Relaxed structures: P-3m1 ZrTe2(0001) on P-3m1 La2O3(01-11)

4 cells of ZrTe2(0001) on 2 of La2O3(01-11), with [11-20] along [2-1-10]; the film is strained by +0.8% and −1.6% in the plane and +0.4% along its normal. The learned potential PET-MAD placed the film on the substrate, for up to three pairs of terminations. DFT then relaxed up to 6 Å on each side of the interface, with the rest of the substrate held and the rest of the film rigid, and the same atoms of each slab alone.

The interface (28 La, 42 O, 16 Te and 8 Zr atoms), relaxed in r2SCAN+rVV10:
94
Lattice="3.9241 0 0 0 13.9259 0 0 0 46.08" pbc="T T F"
O 1.96 5.966 6.883
O 3.922 12.929 6.883
La 3.919 4.836 7.468
La 1.957 11.799 7.468
O 1.967 2.831 7.893
O 0.005 9.794 7.893
La 3.922 1.047 8.027
La 1.96 8.01 8.027
O 0 6.905 8.673
O 1.962 13.868 8.673
O 0.001 4.345 9.742
O 1.963 11.308 9.742
La 1.962 3.181 10.364
La 3.924 10.145 10.364
O 3.923 1.306 10.573
O 1.961 8.269 10.573
La 0.001 6.434 10.955
La 1.963 13.397 10.955
O 1.964 5.313 11.597
O 0.002 12.276 11.597
O 1.962 2.653 12.691
O 0 9.616 12.691
La 0 1.525 13.358
La 1.962 8.488 13.358
O 0 6.634 13.62
O 1.962 13.597 13.62
La 1.962 4.781 13.881
La 0 11.744 13.881
O 0 3.653 14.548
O 1.962 10.616 14.548
O 0 0.994 15.657
O 1.962 7.957 15.657
La 0 6.83 16.325
La 1.962 13.793 16.325
O 1.962 4.976 16.586
O 0 11.939 16.586
La 0 3.122 16.847
La 1.962 10.085 16.847
O 1.962 1.995 17.514
O 0 8.957 17.514
O 0 6.298 18.623
O 1.962 13.261 18.623
La 1.962 5.171 19.291
La 0 12.134 19.291
O 0 3.317 19.552
O 1.962 10.28 19.552
La 1.962 1.463 19.813
La 0 8.426 19.813
O 0 0.336 20.481
O 1.962 7.299 20.481
O 1.958 4.595 21.573
O 0.003 11.557 21.572
La 0.001 3.478 22.258
La 1.96 10.441 22.256
O 2.024 1.634 22.626
O 3.861 8.596 22.625
La 1.94 6.727 22.812
La 0.021 13.691 22.812
O 3.9 5.565 23.459
O 1.985 12.529 23.457
O 0.111 2.969 24.543
O 1.849 9.932 24.541
La 2.062 1.847 25.204
La 3.823 8.81 25.201
O 0.116 0.103 25.295
O 1.845 7.067 25.295
La 0.144 5.049 25.732
La 1.816 12.012 25.729
O 2.093 3.932 26.326
O 3.791 10.896 26.325
Te 0.928 2.728 28.932
Te 2.887 6.224 28.936
Te 0.973 9.692 28.935
Te 2.939 13.186 28.94
Zr 2.873 1.56 30.724
Zr 0.933 5.012 30.707
Zr 2.952 8.521 30.726
Zr 0.967 11.974 30.711
Te 0.927 0.368 32.488
Te 2.892 3.868 32.488
Te 0.973 7.328 32.489
Te 2.933 10.83 32.491
Te 0.949 2.672 35.69
Te 2.911 6.154 35.69
Te 0.949 9.635 35.69
Te 2.911 13.117 35.69
Zr 2.91 1.493 37.461
Zr 0.948 4.975 37.461
Zr 2.91 8.456 37.461
Zr 0.948 11.938 37.461
Te 0.952 0.324 39.237
Te 2.914 3.805 39.237
Te 0.952 7.287 39.237
Te 2.914 10.768 39.237

The strained slab of P-3m1 ZrTe2(0001) alone (16 Te and 8 Zr atoms), relaxed in r2SCAN+rVV10:
24
Lattice="3.9241 0 0 0 13.9259 0 0 0 24" pbc="T T F"
Te 0.94 2.677 6.823
Te 2.902 6.159 6.824
Te 0.94 9.641 6.823
Te 2.902 13.122 6.823
Zr 2.894 1.492 8.6
Zr 0.935 4.974 8.6
Zr 2.904 8.455 8.599
Zr 0.938 11.936 8.6
Te 0.939 0.332 10.371
Te 2.901 3.813 10.371
Te 0.938 7.295 10.372
Te 2.901 10.776 10.372
Te 0.944 2.635 13.631
Te 2.906 6.117 13.631
Te 0.944 9.598 13.631
Te 2.906 13.08 13.631
Zr 2.904 1.456 15.402
Zr 0.942 4.938 15.402
Zr 2.904 8.419 15.402
Zr 0.942 11.901 15.402
Te 0.947 0.287 17.177
Te 2.909 3.768 17.177
Te 0.947 7.25 17.177
Te 2.909 10.731 17.177
